Relaxed structures: Pmc21 ScAlN2(110) [wurtzite (10-10)] on P3221 SiO2(10-11)

2 cells of ScAlN2(110) on 2 of SiO2(10-11), with [001] along [1-210]; the film is strained by +0.8% and −1.2% in the plane and +0.2% along its normal. The learned potential PET-MAD placed the film on the substrate, for up to three pairs of terminations. DFT then relaxed up to 6 Å on each side of the interface, with the rest of the substrate held and the rest of the film rigid, and the same atoms of each slab alone.

The interface (28 Al, 56 N, 72 O, 28 Sc and 36 Si atoms), relaxed in r2SCAN+rVV10:
220
Lattice="4.874 0 0 0 13.6808 0 0 0 51.84" pbc="T T F"
O 3.217 0.142 6.676
O 0.78 6.982 6.676
O 3.18 5.485 6.823
O 0.743 12.325 6.823
Si 2.142 6.693 7.287
Si 4.579 13.533 7.287
O 1.702 3.316 7.408
O 4.139 10.157 7.408
Si 2.88 4.304 7.866
Si 0.443 11.144 7.866
O 0.51 1.047 8.021
O 2.947 7.887 8.021
Si 0.67 2.579 8.414
O 4.133 3.442 8.431
Si 3.107 9.419 8.414
O 1.696 10.282 8.431
O 1.983 5.482 8.865
O 4.42 12.323 8.865
O 1.455 2.608 9.863
O 3.892 9.449 9.863
O 3.413 0.697 10.234
O 0.976 7.538 10.234
Si 1.172 5.924 10.255
Si 3.609 12.764 10.255
O 4.59 5.261 10.456
O 2.153 12.101 10.456
Si 2.519 1.904 10.873
Si 0.082 8.745 10.873
O 2.13 5.372 11.431
O 4.567 12.213 11.431
O 3.544 3.045 11.452
O 1.107 9.886 11.452
Si 3.569 4.657 11.579
Si 1.132 11.497 11.579
O 1.675 1.264 12.089
O 4.112 8.105 12.089
O 4.112 5.041 13.047
O 1.675 11.881 13.047
Si 1.132 1.648 13.557
Si 3.569 8.488 13.557
O 1.107 3.26 13.684
O 3.544 10.1 13.684
O 4.529 1.033 13.752
O 2.092 7.874 13.752
Si 0.173 4.455 14.229
Si 2.61 11.295 14.229
O 2.092 1.036 14.705
O 4.529 7.876 14.705
O 1.107 5.65 14.774
O 3.544 12.49 14.774
Si 3.569 0.421 14.9
Si 1.132 7.262 14.9
O 4.112 3.869 15.41
O 1.675 10.709 15.41
O 4.112 0.805 16.369
O 1.675 7.645 16.369
Si 3.569 4.253 16.878
Si 1.132 11.093 16.878
O 3.544 5.864 17.005
O 1.107 12.705 17.005
O 2.092 3.638 17.073
O 4.529 10.478 17.073
Si 0.173 0.219 17.55
Si 2.61 7.059 17.55
O 4.529 3.641 18.027
O 2.092 10.481 18.027
O 1.107 1.414 18.095
O 3.544 8.255 18.095
Si 1.132 3.026 18.222
Si 3.569 9.866 18.222
O 1.675 6.474 18.732
O 4.112 13.314 18.732
O 1.675 3.41 19.69
O 4.112 10.25 19.69
O 4.479 5.939 20.234
Si 1.026 6.717 20.178
O 2.054 13.063 20.21
Si 3.549 13.655 20.205
O 0.858 8.303 20.402
O 3.405 1.554 20.543
Si 0.188 9.674 20.877
Si 2.388 2.741 20.979
O 1.298 10.793 21.167
O 2.048 6.177 21.308
O 4.533 12.94 21.288
Si 1.184 12.39 21.381
Si 3.511 5.523 21.477
O 3.33 3.912 21.609
O 1.19 2.183 21.943
O 4.342 9.436 22.308
O 4.254 6.135 22.773
O 1.881 12.733 22.777
Si 0.549 2.552 23.404
O 0.93 4.121 23.556
O 2.466 8.618 23.799
Si 3.803 9.525 23.802
O 3.882 2.179 23.857
Si 0.144 5.464 24.039
O 3.381 11.001 24.287
Si 2.27 12.226 24.266
O 1.347 1.626 24.459
O 1.161 6.574 24.697
O 3.233 13.47 24.798
Si 2.877 1.395 24.922
Si 1.584 8.101 25.046
O 0.027 8.913 24.974
O 0.973 11.805 25.049
O 3.969 5.005 25.124
N 2.393 8.498 26.51
Sc 4.534 12.29 26.549
N 2.819 1.783 26.589
Al 4.266 8.811 26.828
Sc 4.37 5.422 26.962
Al 4.51 1.964 27.185
N 2.623 12.31 27.269
N 2.378 5.466 27.472
N 0.275 0.372 27.602
N 0.03 7.327 27.649
N 4.712 10.392 27.69
Sc 2.046 10.493 27.66
Al 2.108 0.263 27.773
Sc 2.108 3.584 27.803
N 4.834 3.562 27.91
Al 1.892 7.162 27.86
Sc 4.546 0.248 29.63
Al 4.358 10.496 29.617
N 2.412 0.425 29.65
Sc 4.45 7.2 29.669
N 2.312 7.319 29.7
N 2.473 10.386 29.683
N 2.534 3.51 29.797
Al 4.402 3.636 29.787
N 0.089 2.035 30.547
N 0.039 8.975 30.542
Al 1.968 1.981 30.64
Sc 2.076 5.35 30.585
Al 1.92 8.898 30.632
N 4.769 12.116 30.649
Sc 2.098 12.167 30.599
N 4.765 5.31 30.665
N 2.32 2.009 32.498
Sc 4.488 1.963 32.521
N 2.32 8.849 32.498
Sc 4.488 8.803 32.521
N 2.501 5.224 32.643
Al 4.384 5.31 32.583
N 2.501 12.065 32.643
Al 4.384 12.151 32.583
N 0.065 3.736 33.43
N 0.065 10.577 33.43
Al 1.947 3.65 33.491
Al 1.947 10.49 33.491
N 4.756 0.111 33.575
Sc 2.048 0.157 33.551
Sc 2.048 6.997 33.551
N 4.756 6.952 33.575
N 2.32 3.648 35.401
Sc 4.488 3.603 35.424
Sc 4.488 10.443 35.424
N 2.32 10.489 35.401
N 2.501 0.024 35.546
Al 4.384 0.11 35.485
N 2.501 6.864 35.546
Al 4.384 6.95 35.485
N 0.065 5.376 36.333
N 0.065 12.216 36.333
Al 1.947 5.289 36.394
Al 1.947 12.13 36.394
Sc 2.048 1.797 36.454
N 4.756 1.751 36.478
Sc 2.048 8.637 36.454
N 4.756 8.592 36.478
Sc 4.488 5.242 38.327
N 2.32 5.288 38.303
N 2.32 12.129 38.303
Sc 4.488 12.083 38.327
N 2.501 1.664 38.449
Al 4.384 1.749 38.388
N 2.501 8.504 38.449
Al 4.384 8.59 38.388
N 0.065 0.175 39.236
N 0.065 7.016 39.236
Al 1.947 0.089 39.297
Al 1.947 6.929 39.297
Sc 2.048 3.437 39.357
N 4.756 3.391 39.381
N 4.756 10.231 39.381
Sc 2.048 10.277 39.357
N 2.321 0.101 41.192
Sc 4.497 0.057 41.237
N 2.321 6.942 41.192
Sc 4.497 6.897 41.237
Al 4.397 3.394 41.291
Al 4.397 10.234 41.291
N 2.503 3.307 41.362
N 2.503 10.148 41.362
Al 1.939 1.716 42.162
N 0.065 1.832 42.155
N 4.774 5.027 42.247
Sc 2.061 5.11 42.212
Al 1.939 8.557 42.162
N 0.065 8.673 42.155
N 4.774 11.868 42.247
Sc 2.061 11.95 42.212
N 2.316 1.689 44.085
N 2.316 8.529 44.085
Sc 4.495 1.701 44.192
N 2.536 4.99 44.244
Al 4.437 5.043 44.216
Sc 4.495 8.541 44.192
N 2.536 11.83 44.244
Al 4.437 11.884 44.216
Al 1.839 3.376 44.696
Al 1.839 10.216 44.696
N 0.004 6.678 45.031
N 0.004 13.518 45.031
N 0.099 3.477 45.055
N 0.099 10.317 45.055
Sc 2 6.733 45.176
Sc 2 13.573 45.176

The strained slab of Pmc21 ScAlN2(110) [wurtzite (10-10)] alone (28 Al, 56 N and 28 Sc atoms), relaxed in r2SCAN+rVV10:
112
Lattice="4.874 0 0 0 13.6808 0 0 0 32" pbc="T T F"
Sc 4.417 5.511 6.769
Sc 4.417 12.352 6.769
N 2.527 1.933 6.892
N 2.439 5.574 6.934
N 2.527 8.774 6.892
N 2.439 12.414 6.934
Al 4.269 2.033 7.237
Al 4.269 8.873 7.237
N 0.091 0.416 7.689
Al 1.985 0.369 7.729
Al 1.985 7.209 7.729
N 0.091 7.256 7.689
Sc 2.044 3.711 7.754
Sc 2.044 10.551 7.754
N 4.751 3.719 7.854
N 4.751 10.559 7.854
Sc 4.486 0.295 9.715
N 2.33 0.383 9.694
Sc 4.486 7.135 9.715
N 2.33 7.223 9.694
N 2.491 3.575 9.79
Al 4.364 3.691 9.777
N 2.491 10.416 9.79
Al 4.364 10.531 9.777
Al 1.945 2.014 10.647
N 0.051 2.099 10.578
N 0.051 8.94 10.578
Al 1.945 8.854 10.647
N 4.753 5.307 10.746
Sc 2.051 5.351 10.695
N 4.753 12.148 10.746
Sc 2.051 12.191 10.695
N 2.31 2.018 12.557
Sc 4.478 1.972 12.581
Al 4.374 5.319 12.642
Sc 4.478 8.812 12.581
N 2.31 8.858 12.557
Al 4.374 12.159 12.642
N 2.491 5.233 12.703
N 2.491 12.074 12.703
N 0.055 3.745 13.49
N 0.055 10.585 13.49
N 4.746 0.12 13.635
Sc 2.038 0.166 13.611
Al 1.937 3.659 13.55
Sc 2.038 7.006 13.611
N 4.746 6.961 13.635
Al 1.937 10.499 13.55
Al 4.374 0.118 15.545
Sc 4.478 3.611 15.484
N 2.31 3.657 15.46
Al 4.374 6.959 15.545
N 2.31 10.498 15.46
Sc 4.478 10.452 15.484
N 2.491 0.033 15.605
N 2.491 6.873 15.605
N 0.055 5.385 16.393
N 0.055 12.225 16.393
Sc 2.038 1.806 16.514
N 4.746 1.76 16.538
Al 1.937 5.298 16.453
Sc 2.038 8.646 16.514
N 4.746 8.601 16.538
Al 1.937 12.139 16.453
Al 4.374 1.758 18.448
N 2.31 5.297 18.363
Sc 4.478 5.251 18.387
Al 4.374 8.599 18.448
N 2.31 12.137 18.363
Sc 4.478 12.092 18.387
N 2.491 1.673 18.508
N 2.491 8.513 18.508
N 0.055 0.184 19.296
N 0.055 7.025 19.296
Al 1.937 0.098 19.356
Sc 2.038 3.445 19.416
N 4.746 3.4 19.441
Al 1.937 6.938 19.356
N 4.746 10.24 19.441
Sc 2.038 10.286 19.416
N 2.311 0.11 21.251
Sc 4.487 0.066 21.296
Sc 4.487 6.906 21.296
N 2.311 6.951 21.251
N 2.493 3.316 21.422
Al 4.387 3.403 21.35
N 2.493 10.156 21.422
Al 4.387 10.243 21.35
Al 1.929 1.725 22.222
N 0.055 1.841 22.215
Al 1.929 8.566 22.222
N 0.055 8.682 22.215
N 4.765 5.036 22.306
Sc 2.051 5.119 22.272
N 4.765 11.877 22.306
Sc 2.051 11.959 22.272
N 2.306 1.697 24.145
N 2.306 8.538 24.145
Sc 4.485 1.71 24.252
N 2.527 4.999 24.303
Al 4.427 5.052 24.276
Sc 4.485 8.55 24.252
N 2.527 11.839 24.303
Al 4.427 11.893 24.276
Al 1.829 3.385 24.756
Al 1.829 10.225 24.756
N 0.089 3.486 25.115
N 4.869 6.687 25.091
N 0.089 10.326 25.115
N 4.869 13.527 25.091
Sc 1.99 6.742 25.236
Sc 1.99 13.582 25.236

The interface (28 Al, 56 N, 72 O, 28 Sc and 36 Si atoms), relaxed in r2SCAN+rVV10:
220
Lattice="4.874 0 0 0 13.6808 0 0 0 53.76" pbc="T T F"
O 4.256 2.595 6.873
O 1.819 9.435 6.873
Si 3.633 3.105 8.166
Si 1.196 9.945 8.166
O 3.651 4.836 8.365
O 1.214 11.677 8.365
O 2.072 2.795 8.554
O 4.509 9.635 8.554
Si 3.029 5.871 9.328
Si 0.592 12.712 9.328
O 1.151 0.482 9.424
O 3.588 7.322 9.424
Si 1.095 2.146 9.615
O 4.458 2.668 9.562
Si 3.532 8.986 9.615
O 2.021 9.509 9.562
O 1.733 5.514 10.171
O 4.17 12.354 10.171
O 1.631 2.411 11.123
O 4.068 9.251 11.123
Si 1.123 5.906 11.645
Si 3.56 12.747 11.645
O 3.544 0.659 11.748
O 4.487 5.304 11.74
O 1.107 7.499 11.748
O 2.05 12.145 11.74
Si 2.595 1.862 12.274
Si 0.158 8.702 12.274
O 3.544 3.045 12.819
O 2.075 5.252 12.76
O 1.107 9.886 12.819
O 4.512 12.092 12.76
Si 3.569 4.657 12.946
Si 1.132 11.497 12.946
O 1.675 1.264 13.456
O 4.112 8.105 13.456
O 4.112 5.041 14.414
O 1.675 11.881 14.414
Si 1.132 1.648 14.924
Si 3.569 8.488 14.924
O 4.529 1.033 15.119
O 1.107 3.26 15.051
O 2.092 7.874 15.119
O 3.544 10.1 15.051
Si 0.173 4.455 15.596
Si 2.61 11.295 15.596
O 2.092 1.036 16.072
O 1.107 5.65 16.141
O 4.529 7.876 16.072
O 3.544 12.49 16.141
Si 3.569 0.421 16.267
Si 1.132 7.262 16.267
O 4.112 3.869 16.777
O 1.675 10.709 16.777
O 4.112 0.805 17.736
O 1.675 7.645 17.736
Si 3.569 4.253 18.246
Si 1.132 11.093 18.246
O 2.092 3.638 18.441
O 3.544 5.864 18.372
O 4.529 10.478 18.441
O 1.107 12.705 18.372
Si 0.173 0.219 18.917
Si 2.61 7.059 18.917
O 4.529 3.641 19.394
O 2.092 10.481 19.394
O 1.107 1.414 19.462
O 3.544 8.255 19.462
Si 1.132 3.026 19.589
Si 3.569 9.866 19.589
O 1.675 6.474 20.099
O 4.112 13.314 20.099
O 1.675 3.41 21.057
O 4.112 10.25 21.057
Si 3.571 0.024 21.591
O 1.074 8.347 21.631
Si 1.434 6.777 21.689
O 2.092 13.089 21.695
O 3.397 1.611 21.88
Si 0.257 9.619 22.143
Si 2.436 2.843 22.365
O 0.307 5.846 22.372
O 1.28 10.788 22.516
O 2.752 6.542 22.582
O 4.564 13.003 22.674
Si 1.174 12.363 22.794
O 3.391 3.997 22.972
Si 3.834 5.534 23.227
O 1.215 2.5 23.37
O 4.267 9.195 23.393
O 1.769 12.551 24.275
O 2.248 8.496 24.647
O 3.859 1.716 24.731
Si 0.487 2.356 24.817
O 4.024 5.745 24.837
Si 3.685 9.217 24.872
O 3.493 10.768 25.357
O 1.334 1.2 25.541
O 0.547 3.755 25.641
Si 2.395 11.942 25.636
O 4.758 8.43 25.795
Si 2.895 1.198 25.949
O 1.448 6.249 25.932
Si 1.409 7.912 25.899
Si 0.108 5.263 26.115
O 3.139 13.264 26.347
O 3.053 2.167 27.168
O 2.3 8.313 27.15
N 4.643 5.524 27.799
Sc 2.392 5.862 28.11
Sc 2.244 12.578 28.447
Al 2.142 2.383 28.649
N 0.332 2.492 28.667
Al 2.045 9.084 28.734
N 0.195 12.472 28.707
N 0.219 9.214 28.82
Al 4.489 4.047 29.223
N 2.607 4.135 29.194
N 2.675 10.75 29.313
Sc 4.697 0.709 29.44
Sc 4.68 7.454 29.444
Al 4.556 10.824 29.468
N 2.485 0.702 29.562
N 2.434 7.33 29.584
N 4.855 4.137 31.178
Sc 2.163 4.179 31.231
Sc 2.175 10.943 31.334
Al 2.076 0.769 31.428
N 0.009 10.883 31.397
N 0.194 0.889 31.466
Al 2.06 7.525 31.453
N 0.172 7.652 31.459
N 2.608 2.406 32.201
N 2.608 9.14 32.223
Al 4.497 2.466 32.259
Al 4.5 9.236 32.301
Sc 4.614 12.773 32.346
N 2.432 5.919 32.42
Sc 4.587 5.899 32.365
N 2.443 12.805 32.39
N 4.867 2.434 34.201
Sc 2.16 2.48 34.225
Sc 2.16 9.32 34.225
N 4.867 9.274 34.201
Al 2.056 5.973 34.286
N 0.173 6.058 34.347
Al 2.056 12.813 34.286
N 0.173 12.899 34.347
N 2.611 0.706 35.134
N 2.611 7.546 35.134
Al 4.493 0.793 35.194
Al 4.493 7.633 35.194
N 2.428 4.331 35.279
Sc 4.595 4.285 35.255
Sc 4.595 11.126 35.255
N 2.428 11.171 35.279
Sc 2.16 0.84 37.128
N 4.867 0.794 37.104
N 4.867 7.634 37.104
Sc 2.16 7.68 37.128
Al 2.056 4.333 37.189
N 0.173 4.418 37.249
Al 2.056 11.173 37.189
N 0.173 11.259 37.249
N 2.611 5.907 38.037
N 2.611 12.747 38.037
Al 4.493 5.993 38.097
Al 4.493 12.834 38.097
Sc 4.595 2.646 38.157
N 2.428 2.691 38.182
N 2.428 9.531 38.182
Sc 4.595 9.486 38.157
Sc 2.16 6.04 40.031
N 4.867 5.994 40.007
N 4.867 12.835 40.007
Sc 2.16 12.881 40.031
Al 2.056 2.693 40.092
Al 2.056 9.533 40.092
N 0.173 2.779 40.152
N 0.173 9.619 40.152
N 2.611 4.267 40.94
N 2.611 11.107 40.94
Al 4.493 4.354 41
Al 4.493 11.194 41
Sc 4.595 1.006 41.06
N 2.428 1.051 41.085
Sc 4.595 7.846 41.06
N 2.428 7.892 41.085
N 4.867 4.341 42.895
Sc 2.17 4.385 42.94
Sc 2.17 11.226 42.94
N 4.867 11.181 42.895
Al 2.07 1.048 42.994
Al 2.07 7.889 42.994
N 0.175 1.135 43.066
N 0.175 7.975 43.066
N 2.612 2.61 43.858
Al 4.485 2.726 43.865
Sc 4.607 6.173 43.916
N 2.612 9.45 43.858
Al 4.485 9.566 43.865
Sc 4.607 13.013 43.916
N 2.447 6.255 43.95
N 2.447 13.096 43.95
N 4.863 2.754 45.789
N 4.863 9.594 45.789
Sc 2.167 2.741 45.895
Al 2.11 6.239 45.92
N 0.209 6.293 45.947
Sc 2.167 9.582 45.895
N 0.209 13.133 45.947
Al 2.11 13.08 45.92
Al 4.386 1.066 46.399
Al 4.386 7.907 46.399
N 2.551 4.605 46.735
N 2.551 11.445 46.735
N 2.645 0.965 46.759
N 2.645 7.806 46.759
Sc 4.546 4.55 46.88
Sc 4.546 11.39 46.88
